Relaxed structures from a DFT study of ZnEt2 adsorbed on hydroxylated wurtzite ZnO(10-10), with 3.0 terminal OH, 3.0 bridging OH and 3.0 H2O per nm²

They can include metastable forms and reference structures, such as a clean host or a free molecule. Learned potentials proposed many of the starting structures, and made any amorphous part.

A slab (C4H42O80Zn65), relaxed in r2SCAN+rVV10 with the first 88 atoms held:
191
Lattice="12.9027 0 0 0 10.3924 0 0 0 38" pbc="T T F"
H 1.854 4.167 5.003
H 8.318 4.17 5.008
H 1.847 9.373 5
H 8.319 9.37 5.009
H 6.069 4.037 5.57
H 12.515 4.037 5.569
H 6.075 9.238 5.571
H 12.517 9.236 5.568
O 1.286 4.003 5.761
O 5.088 4.026 5.765
O 7.744 4.007 5.762
O 11.533 4.026 5.764
O 1.282 9.206 5.76
O 5.092 9.226 5.764
O 7.747 9.205 5.763
O 11.533 9.224 5.76
H 4.942 3.122 6.176
H 11.389 3.121 6.174
H 4.946 8.321 6.171
H 11.388 8.32 6.169
H 1.544 2.453 6.562
H 7.999 2.456 6.565
H 1.546 7.647 6.561
H 8.002 7.651 6.565
O 4.84 1.925 7.349
O 11.291 1.925 7.347
Zn 1.596 5.087 7.326
Zn 8.048 5.091 7.327
O 4.841 7.121 7.347
O 11.292 7.121 7.347
Zn 1.595 10.286 7.326
Zn 8.048 10.287 7.33
Zn 4.858 0.016 7.388
Zn 11.307 0.016 7.384
O 1.598 1.899 7.387
O 8.049 1.902 7.389
Zn 4.857 5.213 7.388
Zn 11.308 5.212 7.388
O 1.599 7.095 7.386
O 8.051 7.097 7.39
Zn 3.285 2.573 8.286
Zn 6.37 2.577 8.334
Zn 9.738 2.574 8.288
Zn 12.822 2.575 8.333
O 3.223 4.545 8.29
O 9.675 4.546 8.292
Zn 3.287 7.769 8.285
Zn 6.372 7.772 8.333
Zn 9.739 7.77 8.288
Zn 12.823 7.772 8.332
O 3.223 9.742 8.289
O 9.676 9.742 8.292
O 0.008 4.541 8.365
O 6.46 4.542 8.366
O 0.007 9.737 8.365
O 6.46 9.737 8.367
O 3.217 1.942 10.145
O 9.669 1.943 10.146
O 3.217 7.139 10.144
O 9.669 7.139 10.147
O 0 1.941 10.18
O 6.451 1.942 10.181
Zn 0.002 5.164 10.217
Zn 3.221 5.161 10.169
Zn 6.453 5.164 10.218
Zn 9.673 5.161 10.171
O 0 7.138 10.18
O 6.451 7.138 10.181
Zn 0.001 10.359 10.217
Zn 3.221 10.357 10.169
Zn 6.452 10.36 10.218
Zn 9.673 10.357 10.171
Zn 1.617 2.58 11.08
Zn 4.825 2.575 11.082
Zn 8.068 2.58 11.08
Zn 11.278 2.576 11.082
O 1.624 4.546 11.136
O 4.824 4.545 11.131
O 8.075 4.546 11.136
O 11.277 4.545 11.132
Zn 1.617 7.777 11.079
Zn 4.826 7.771 11.081
Zn 8.068 7.777 11.08
Zn 11.279 7.772 11.082
O 1.623 9.742 11.136
O 4.824 9.74 11.131
O 8.075 9.743 11.136
O 11.276 9.74 11.132
O 1.593 1.963 12.952
O 4.843 1.959 12.956
O 8.047 1.965 12.953
O 11.291 1.962 12.958
Zn 1.601 5.192 12.985
Zn 4.844 5.185 12.982
Zn 8.061 5.191 12.989
Zn 11.287 5.182 12.987
O 1.598 7.16 12.952
O 4.847 7.157 12.959
O 8.05 7.159 12.952
O 11.296 7.155 12.957
Zn 1.601 10.387 12.986
Zn 4.842 10.378 12.983
Zn 8.06 10.389 12.988
Zn 11.291 10.382 12.984
Zn 3.216 2.58 13.872
Zn 6.447 2.581 13.918
Zn 9.666 2.586 13.881
Zn 12.897 2.58 13.919
O 0 4.559 13.929
O 3.219 4.552 13.887
O 6.454 4.559 13.931
O 9.669 4.559 13.913
Zn 3.219 7.781 13.874
Zn 6.454 7.777 13.921
Zn 9.67 7.781 13.876
Zn 12.9 7.776 13.917
O -0.001 9.754 13.929
O 3.217 9.752 13.892
O 6.455 9.754 13.925
O 9.672 9.754 13.903
Zn 3.287 0.003 15.734
Zn 9.75 0 15.749
O 3.206 1.967 15.723
O 9.653 1.965 15.728
Zn 3.281 5.184 15.724
O 3.216 7.148 15.721
O 9.666 7.157 15.722
Zn 6.385 0 15.782
O 6.44 1.973 15.797
O 12.894 1.966 15.796
Zn 6.39 5.186 15.788
Zn 9.748 5.194 15.762
Zn 12.828 5.186 15.788
O 0.004 7.158 15.795
O 6.461 7.156 15.8
Zn 12.831 10.385 15.788
Zn 4.81 2.629 16.721
Zn 11.26 2.629 16.707
O 1.616 4.511 16.694
O 4.819 4.544 16.715
O 8.066 4.519 16.718
O 11.282 4.537 16.735
Zn 4.824 7.822 16.689
Zn 11.271 7.83 16.7
O 1.617 9.71 16.689
O 4.823 9.724 16.692
O 8.069 9.723 16.687
O 11.281 9.738 16.731
Zn 1.618 2.502 16.767
Zn 8.065 2.504 16.775
Zn 1.627 7.707 16.755
Zn 8.085 7.716 16.77
H 1.676 5.059 17.518
H 1.667 10.267 17.514
H 8.116 10.276 17.514
H 8.105 5.037 17.558
H 4.694 5.663 17.809
H 4.726 0.493 17.864
H 11.171 0.542 17.921
H 11.2 5.743 17.918
O 1.925 1.404 18.32
O 4.585 1.393 18.289
O 8.368 1.42 18.333
O 11.022 1.446 18.327
O 1.977 6.633 18.325
O 4.576 6.565 18.284
O 11.054 6.649 18.319
O 8.417 6.679 18.355
H 3.607 1.411 18.497
H 10.04 1.456 18.525
H 3.58 6.607 18.476
H 10.063 6.665 18.494
H 6.488 8.969 18.808
H 1.379 1.581 19.09
H 7.782 1.58 19.079
H 1.435 6.797 19.101
H 6.038 3.736 19.152
H 8.016 7.026 19.163
H 3.594 4.192 19.407
H 4.955 9.013 19.649
C 6.037 9.029 19.804
C 5.672 4.164 20.096
Zn 6.023 6.076 20.157
H 6.286 10.02 20.202
C 4.18 3.845 20.266
H 3.993 2.773 20.369
C 6.497 7.89 20.714
H 6.247 3.672 20.889
H 7.574 7.981 20.913
H 3.757 4.332 21.15
H 6.039 8.009 21.705

A slab (C4H42O80Zn65), relaxed in r2SCAN+rVV10 with the first 88 atoms held:
191
Lattice="12.9027 0 0 0 10.3924 0 0 0 38" pbc="T T F"
H 1.854 4.167 5.003
H 8.318 4.17 5.008
H 1.847 9.373 5
H 8.319 9.37 5.009
H 6.069 4.037 5.57
H 12.515 4.037 5.569
H 6.075 9.238 5.571
H 12.517 9.236 5.568
O 1.286 4.003 5.761
O 5.088 4.026 5.765
O 7.744 4.007 5.762
O 11.533 4.026 5.764
O 1.282 9.206 5.76
O 5.092 9.226 5.764
O 7.747 9.205 5.763
O 11.533 9.224 5.76
H 4.942 3.122 6.176
H 11.389 3.121 6.174
H 4.946 8.321 6.171
H 11.388 8.32 6.169
H 1.544 2.453 6.562
H 7.999 2.456 6.565
H 1.546 7.647 6.561
H 8.002 7.651 6.565
O 4.84 1.925 7.349
O 11.291 1.925 7.347
Zn 1.596 5.087 7.326
Zn 8.048 5.091 7.327
O 4.841 7.121 7.347
O 11.292 7.121 7.347
Zn 1.595 10.286 7.326
Zn 8.048 10.287 7.33
Zn 4.858 0.016 7.388
Zn 11.307 0.016 7.384
O 1.598 1.899 7.387
O 8.049 1.902 7.389
Zn 4.857 5.213 7.388
Zn 11.308 5.212 7.388
O 1.599 7.095 7.386
O 8.051 7.097 7.39
Zn 3.285 2.573 8.286
Zn 6.37 2.577 8.334
Zn 9.738 2.574 8.288
Zn 12.822 2.575 8.333
O 3.223 4.545 8.29
O 9.675 4.546 8.292
Zn 3.287 7.769 8.285
Zn 6.372 7.772 8.333
Zn 9.739 7.77 8.288
Zn 12.823 7.772 8.332
O 3.223 9.742 8.289
O 9.676 9.742 8.292
O 0.008 4.541 8.365
O 6.46 4.542 8.366
O 0.007 9.737 8.365
O 6.46 9.737 8.367
O 3.217 1.942 10.145
O 9.669 1.943 10.146
O 3.217 7.139 10.144
O 9.669 7.139 10.147
O 0 1.941 10.18
O 6.451 1.942 10.181
Zn 0.002 5.164 10.217
Zn 3.221 5.161 10.169
Zn 6.453 5.164 10.218
Zn 9.673 5.161 10.171
O 0 7.138 10.18
O 6.451 7.138 10.181
Zn 0.001 10.359 10.217
Zn 3.221 10.357 10.169
Zn 6.452 10.36 10.218
Zn 9.673 10.357 10.171
Zn 1.617 2.58 11.08
Zn 4.825 2.575 11.082
Zn 8.068 2.58 11.08
Zn 11.278 2.576 11.082
O 1.624 4.546 11.136
O 4.824 4.545 11.131
O 8.075 4.546 11.136
O 11.277 4.545 11.132
Zn 1.617 7.777 11.079
Zn 4.826 7.771 11.081
Zn 8.068 7.777 11.08
Zn 11.279 7.772 11.082
O 1.623 9.742 11.136
O 4.824 9.74 11.131
O 8.075 9.743 11.136
O 11.276 9.74 11.132
O 8.05 7.156 12.946
O 11.291 7.153 12.948
O 1.606 1.962 12.953
O 4.836 1.959 12.956
O 8.048 1.965 12.953
O 11.293 1.959 12.955
Zn 1.615 5.19 12.989
Zn 4.835 5.188 12.984
Zn 8.056 5.188 12.988
Zn 11.29 5.182 12.981
O 1.616 7.16 12.957
O 4.828 7.161 12.968
Zn 1.619 10.384 12.991
Zn 4.832 10.376 12.986
Zn 8.061 10.39 12.987
Zn 11.291 10.381 12.983
Zn 0 2.569 13.915
Zn 3.218 2.593 13.883
Zn 6.445 2.577 13.912
Zn 9.669 2.58 13.878
O 0.003 4.546 13.906
O 3.224 4.57 13.929
O 6.447 4.555 13.923
O 9.67 4.552 13.895
Zn 0 7.785 13.889
Zn 3.214 7.768 13.927
Zn 6.452 7.784 13.9
Zn 9.668 7.781 13.868
O 3.223 9.741 13.919
O 0.004 9.761 13.918
O 6.453 9.761 13.922
O 9.672 9.752 13.902
O 3.216 1.97 15.729
O 9.662 1.961 15.727
Zn 9.746 5.184 15.737
O 9.663 7.147 15.71
O 12.889 7.154 15.745
Zn 9.752 10.389 15.749
Zn 3.3 0.004 15.762
Zn 6.395 0.005 15.779
O 6.445 1.978 15.794
O 12.895 1.959 15.792
Zn 3.292 5.186 15.786
Zn 6.39 5.185 15.777
Zn 12.829 5.187 15.752
O 3.206 7.156 15.81
O 6.465 7.156 15.764
Zn 12.837 10.379 15.783
Zn 4.816 2.638 16.714
Zn 11.271 2.626 16.713
O 1.606 4.497 16.677
O 8.071 4.517 16.692
O 11.285 4.538 16.716
Zn 4.85 7.845 16.684
Zn 11.27 7.823 16.661
O 1.618 9.701 16.681
O 4.847 9.746 16.725
O 8.071 9.704 16.687
O 11.284 9.729 16.725
Zn 1.615 2.493 16.773
Zn 8.075 2.511 16.765
O 4.84 4.556 16.763
Zn 1.585 7.707 16.787
Zn 8.079 7.694 16.757
H 1.543 5.03 17.51
H 8.141 5.083 17.508
H 1.667 10.252 17.512
H 8.119 10.256 17.513
H 11.198 5.702 17.846
H 11.175 0.53 17.912
H 4.755 0.554 17.93
H 4.921 5.694 17.881
O 1.949 1.369 18.295
O 8.37 1.417 18.322
O 11.023 1.433 18.32
O 4.587 1.455 18.331
O 5.051 6.62 18.285
O 8.445 6.618 18.313
O 11.101 6.609 18.286
O 1.316 6.616 18.361
H 3.595 1.44 18.501
H 10.041 1.443 18.513
H 10.129 6.645 18.524
H 0.38 6.625 18.61
H 3.449 8.921 18.835
H 0.102 4.109 18.942
H 7.832 6.741 19.044
H 1.447 1.583 19.087
H 7.804 1.581 19.081
H 4.458 6.735 19.055
H 2.483 3.541 19.621
H 1.956 9.069 19.742
C 3.035 8.939 19.85
C 0.369 3.879 19.98
Zn 2.428 6.015 20.085
H 0.073 2.836 20.151
C 1.849 4.152 20.278
H 3.427 9.846 20.324
H 12.611 4.487 20.603
C 3.37 7.667 20.634
H 4.453 7.585 20.784
H 2.089 3.814 21.292
H 2.987 7.768 21.659

A slab (C4H42O80Zn65), relaxed in r2SCAN+rVV10 with the first 88 atoms held:
191
Lattice="12.9027 0 0 0 10.3924 0 0 0 38" pbc="T T F"
H 1.854 4.167 5.003
H 8.318 4.17 5.008
H 1.847 9.373 5
H 8.319 9.37 5.009
H 6.069 4.037 5.57
H 12.515 4.037 5.569
H 6.075 9.238 5.571
H 12.517 9.236 5.568
O 1.286 4.003 5.761
O 5.088 4.026 5.765
O 7.744 4.007 5.762
O 11.533 4.026 5.764
O 1.282 9.206 5.76
O 5.092 9.226 5.764
O 7.747 9.205 5.763
O 11.533 9.224 5.76
H 4.942 3.122 6.176
H 11.389 3.121 6.174
H 4.946 8.321 6.171
H 11.388 8.32 6.169
H 1.544 2.453 6.562
H 7.999 2.456 6.565
H 1.546 7.647 6.561
H 8.002 7.651 6.565
O 4.84 1.925 7.349
O 11.291 1.925 7.347
Zn 1.596 5.087 7.326
Zn 8.048 5.091 7.327
O 4.841 7.121 7.347
O 11.292 7.121 7.347
Zn 1.595 10.286 7.326
Zn 8.048 10.287 7.33
Zn 4.858 0.016 7.388
Zn 11.307 0.016 7.384
O 1.598 1.899 7.387
O 8.049 1.902 7.389
Zn 4.857 5.213 7.388
Zn 11.308 5.212 7.388
O 1.599 7.095 7.386
O 8.051 7.097 7.39
Zn 3.285 2.573 8.286
Zn 6.37 2.577 8.334
Zn 9.738 2.574 8.288
Zn 12.822 2.575 8.333
O 3.223 4.545 8.29
O 9.675 4.546 8.292
Zn 3.287 7.769 8.285
Zn 6.372 7.772 8.333
Zn 9.739 7.77 8.288
Zn 12.823 7.772 8.332
O 3.223 9.742 8.289
O 9.676 9.742 8.292
O 0.008 4.541 8.365
O 6.46 4.542 8.366
O 0.007 9.737 8.365
O 6.46 9.737 8.367
O 3.217 1.942 10.145
O 9.669 1.943 10.146
O 3.217 7.139 10.144
O 9.669 7.139 10.147
O 0 1.941 10.18
O 6.451 1.942 10.181
Zn 0.002 5.164 10.217
Zn 3.221 5.161 10.169
Zn 6.453 5.164 10.218
Zn 9.673 5.161 10.171
O 0 7.138 10.18
O 6.451 7.138 10.181
Zn 0.001 10.359 10.217
Zn 3.221 10.357 10.169
Zn 6.452 10.36 10.218
Zn 9.673 10.357 10.171
Zn 1.617 2.58 11.08
Zn 4.825 2.575 11.082
Zn 8.068 2.58 11.08
Zn 11.278 2.576 11.082
O 1.624 4.546 11.136
O 4.824 4.545 11.131
O 8.075 4.546 11.136
O 11.277 4.545 11.132
Zn 1.617 7.777 11.079
Zn 4.826 7.771 11.081
Zn 8.068 7.777 11.08
Zn 11.279 7.772 11.082
O 1.623 9.742 11.136
O 4.824 9.74 11.131
O 8.075 9.743 11.136
O 11.276 9.74 11.132
O 1.594 1.965 12.954
O 4.838 1.961 12.956
O 8.047 1.963 12.952
O 11.297 1.958 12.957
Zn 1.61 5.192 12.988
Zn 4.835 5.183 12.985
Zn 8.051 5.193 12.983
Zn 11.298 5.184 12.983
O 1.598 7.16 12.952
O 4.843 7.155 12.956
O 8.052 7.161 12.953
O 11.301 7.157 12.96
Zn 1.607 10.388 12.989
Zn 4.838 10.381 12.983
Zn 8.056 10.387 12.987
Zn 11.296 10.378 12.985
Zn 3.213 2.586 13.879
Zn 6.446 2.581 13.913
Zn 9.67 2.576 13.876
Zn 12.898 2.577 13.926
O 9.669 4.549 13.878
O 0.006 4.557 13.93
O 3.218 4.559 13.912
O 6.45 4.559 13.926
Zn 0.003 7.778 13.925
Zn 3.218 7.782 13.875
Zn 6.45 7.777 13.915
Zn 9.672 7.783 13.874
O 0.004 9.755 13.932
O 3.22 9.755 13.903
O 6.451 9.753 13.925
O 9.67 9.753 13.896
Zn 3.299 0.001 15.75
O 3.203 1.966 15.726
O 9.662 1.962 15.727
Zn 9.724 5.186 15.711
O 3.215 7.158 15.721
O 9.669 7.15 15.721
Zn 9.744 10.39 15.741
O 6.443 1.964 15.788
O 12.892 1.972 15.807
Zn 3.301 5.197 15.759
Zn 6.377 5.187 15.784
Zn 12.842 5.185 15.785
O 0.013 7.155 15.805
O 6.458 7.158 15.792
Zn 6.382 10.384 15.783
Zn 12.832 10.389 15.793
Zn 4.812 2.629 16.703
Zn 11.263 2.622 16.738
O 1.621 4.523 16.715
O 4.833 4.537 16.733
O 8.067 4.51 16.688
O 11.262 4.537 16.691
Zn 4.823 7.831 16.697
Zn 11.276 7.815 16.701
O 1.618 9.727 16.693
O 4.832 9.738 16.727
O 8.068 9.709 16.689
O 11.273 9.719 16.708
Zn 1.617 2.502 16.781
Zn 8.067 2.501 16.758
Zn 1.636 7.72 16.771
Zn 8.081 7.705 16.757
H 8.126 5.06 17.511
H 1.671 10.278 17.521
H 8.114 10.267 17.513
H 1.653 5.022 17.563
H 11.137 5.624 17.773
H 4.737 0.544 17.917
H 11.16 0.499 17.905
H 4.754 5.742 17.914
O 1.949 1.421 18.334
O 4.589 1.447 18.323
O 8.356 1.413 18.323
O 11.01 1.401 18.319
O 11.033 6.522 18.271
O 4.612 6.648 18.316
O 8.423 6.625 18.323
O 1.976 6.714 18.374
H 10.03 1.415 18.517
H 3.603 1.456 18.514
H 10.043 6.574 18.477
H 3.62 6.671 18.492
H 12.846 3.842 18.764
H 0.005 8.934 18.851
H 1.408 1.613 19.105
H 7.777 1.573 19.073
H 7.875 6.791 19.095
H 1.621 7.106 19.182
H 11.335 8.87 19.618
H 11.41 3.798 19.74
C 12.471 4.074 19.771
C 12.406 8.942 19.826
Zn 12.581 5.998 20.048
H 12.581 9.933 20.257
H 0.116 2.138 20.651
C 12.885 7.804 20.732
C 0.297 3.21 20.805
H 1.377 3.377 20.784
H 1.038 7.956 20.996
H 12.363 7.862 21.695
H 12.869 3.429 21.823

A slab (C4H42O80Zn65), relaxed in r2SCAN+rVV10 with the first 88 atoms held:
191
Lattice="12.9027 0 0 0 10.3924 0 0 0 38" pbc="T T F"
H 1.854 4.167 5.003
H 8.318 4.17 5.008
H 1.847 9.373 5
H 8.319 9.37 5.009
H 6.069 4.037 5.57
H 12.515 4.037 5.569
H 6.075 9.238 5.571
H 12.517 9.236 5.568
O 1.286 4.003 5.761
O 5.088 4.026 5.765
O 7.744 4.007 5.762
O 11.533 4.026 5.764
O 1.282 9.206 5.76
O 5.092 9.226 5.764
O 7.747 9.205 5.763
O 11.533 9.224 5.76
H 4.942 3.122 6.176
H 11.389 3.121 6.174
H 4.946 8.321 6.171
H 11.388 8.32 6.169
H 1.544 2.453 6.562
H 7.999 2.456 6.565
H 1.546 7.647 6.561
H 8.002 7.651 6.565
O 4.84 1.925 7.349
O 11.291 1.925 7.347
Zn 1.596 5.087 7.326
Zn 8.048 5.091 7.327
O 4.841 7.121 7.347
O 11.292 7.121 7.347
Zn 1.595 10.286 7.326
Zn 8.048 10.287 7.33
Zn 4.858 0.016 7.388
Zn 11.307 0.016 7.384
O 1.598 1.899 7.387
O 8.049 1.902 7.389
Zn 4.857 5.213 7.388
Zn 11.308 5.212 7.388
O 1.599 7.095 7.386
O 8.051 7.097 7.39
Zn 3.285 2.573 8.286
Zn 6.37 2.577 8.334
Zn 9.738 2.574 8.288
Zn 12.822 2.575 8.333
O 3.223 4.545 8.29
O 9.675 4.546 8.292
Zn 3.287 7.769 8.285
Zn 6.372 7.772 8.333
Zn 9.739 7.77 8.288
Zn 12.823 7.772 8.332
O 3.223 9.742 8.289
O 9.676 9.742 8.292
O 0.008 4.541 8.365
O 6.46 4.542 8.366
O 0.007 9.737 8.365
O 6.46 9.737 8.367
O 3.217 1.942 10.145
O 9.669 1.943 10.146
O 3.217 7.139 10.144
O 9.669 7.139 10.147
O 0 1.941 10.18
O 6.451 1.942 10.181
Zn 0.002 5.164 10.217
Zn 3.221 5.161 10.169
Zn 6.453 5.164 10.218
Zn 9.673 5.161 10.171
O 0 7.138 10.18
O 6.451 7.138 10.181
Zn 0.001 10.359 10.217
Zn 3.221 10.357 10.169
Zn 6.452 10.36 10.218
Zn 9.673 10.357 10.171
Zn 1.617 2.58 11.08
Zn 4.825 2.575 11.082
Zn 8.068 2.58 11.08
Zn 11.278 2.576 11.082
O 1.624 4.546 11.136
O 4.824 4.545 11.131
O 8.075 4.546 11.136
O 11.277 4.545 11.132
Zn 1.617 7.777 11.079
Zn 4.826 7.771 11.081
Zn 8.068 7.777 11.08
Zn 11.279 7.772 11.082
O 1.623 9.742 11.136
O 4.824 9.74 11.131
O 8.075 9.743 11.136
O 11.276 9.74 11.132
O 1.596 1.961 12.95
O 4.846 1.958 12.957
O 8.046 1.963 12.953
O 11.29 1.96 12.955
Zn 1.603 5.192 12.984
Zn 4.847 5.185 12.982
Zn 8.059 5.191 12.99
Zn 11.286 5.183 12.985
O 1.6 7.16 12.951
O 4.848 7.157 12.96
O 8.046 7.16 12.954
O 11.292 7.154 12.955
Zn 1.607 10.386 12.988
Zn 4.845 10.378 12.985
Zn 8.057 10.386 12.991
Zn 11.29 10.38 12.984
Zn 3.217 2.577 13.87
Zn 6.45 2.578 13.923
Zn 9.666 2.584 13.878
Zn 12.897 2.58 13.911
O 0.001 4.558 13.923
O 3.22 4.551 13.885
O 6.455 4.558 13.935
O 9.669 4.557 13.91
Zn 3.22 7.783 13.872
Zn 6.452 7.777 13.929
Zn 9.667 7.78 13.876
Zn 12.899 7.776 13.911
O 0.002 9.752 13.923
O 3.222 9.754 13.902
O 6.453 9.755 13.936
O 9.671 9.752 13.902
O 3.207 1.961 15.719
O 9.658 1.961 15.723
Zn 3.281 5.189 15.719
O 3.212 7.153 15.72
O 9.662 7.155 15.721
Zn 3.301 10.389 15.749
Zn 9.749 10.389 15.75
O 6.444 1.97 15.804
O 12.895 1.962 15.785
Zn 6.39 5.188 15.791
Zn 9.753 5.194 15.758
Zn 12.827 5.185 15.781
O 0 7.156 15.786
O 6.454 7.158 15.811
Zn 6.383 10.385 15.799
Zn 12.833 10.383 15.781
Zn 4.808 2.627 16.706
Zn 11.264 2.626 16.702
O 1.616 4.509 16.684
O 4.817 4.543 16.714
O 8.073 4.517 16.71
O 11.285 4.534 16.732
Zn 1.619 7.71 16.747
Zn 4.816 7.826 16.703
Zn 11.269 7.827 16.697
O 1.618 9.711 16.689
O 4.827 9.729 16.732
O 8.071 9.716 16.689
O 11.286 9.734 16.724
Zn 1.614 2.5 16.755
Zn 8.073 2.498 16.779
Zn 8.084 7.713 16.778
H 1.663 5.054 17.511
H 1.665 10.266 17.515
H 8.128 10.269 17.517
H 8.109 5.013 17.56
H 4.658 5.644 17.804
H 4.716 0.544 17.934
H 11.199 0.539 17.913
H 11.207 5.742 17.917
O 1.911 1.419 18.321
O 8.412 1.394 18.317
O 11.05 1.442 18.321
O 4.553 1.454 18.316
O 4.514 6.548 18.269
O 1.939 6.629 18.32
O 11.064 6.648 18.317
O 8.435 6.699 18.373
H 10.063 1.445 18.509
H 3.57 1.455 18.511
H 3.511 6.585 18.451
H 10.071 6.67 18.497
H 6.354 3.836 18.767
H 6.404 8.883 19.036
H 1.338 1.579 19.076
H 7.863 1.577 19.085
H 1.404 6.809 19.097
H 8.05 7.094 19.164
H 3.979 8.926 19.689
C 6.629 3.789 19.827
H 7.695 4.026 19.898
C 6.11 8.559 20.045
H 6.492 2.745 20.14
Zn 5.893 6.618 20.147
C 4.761 9.209 20.403
H 4.809 10.302 20.401
H 4.719 4.446 20.585
C 5.772 4.745 20.663
H 6.889 8.931 20.719
H 4.414 8.902 21.393
H 6.034 4.638 21.72

The free adsorbate (C4H10Zn), relaxed in r2SCAN+rVV10:
15
C4H10Zn
Zn 0.538 -0.172 0.256
C 0.445 2.662 -0.47
C 0.952 1.682 0.596
H 0.706 3.698 -0.229
H 0.867 2.447 -1.454
H -0.641 2.624 -0.574
H 0.541 1.951 1.575
H 2.039 1.775 0.701
C -1.383 -2.362 0.017
C 0.109 -2.022 -0.085
H -1.98 -1.79 -0.697
H -1.576 -3.421 -0.181
H -1.783 -2.145 1.01
H 0.681 -2.641 0.616
H 0.485 -2.286 -1.08
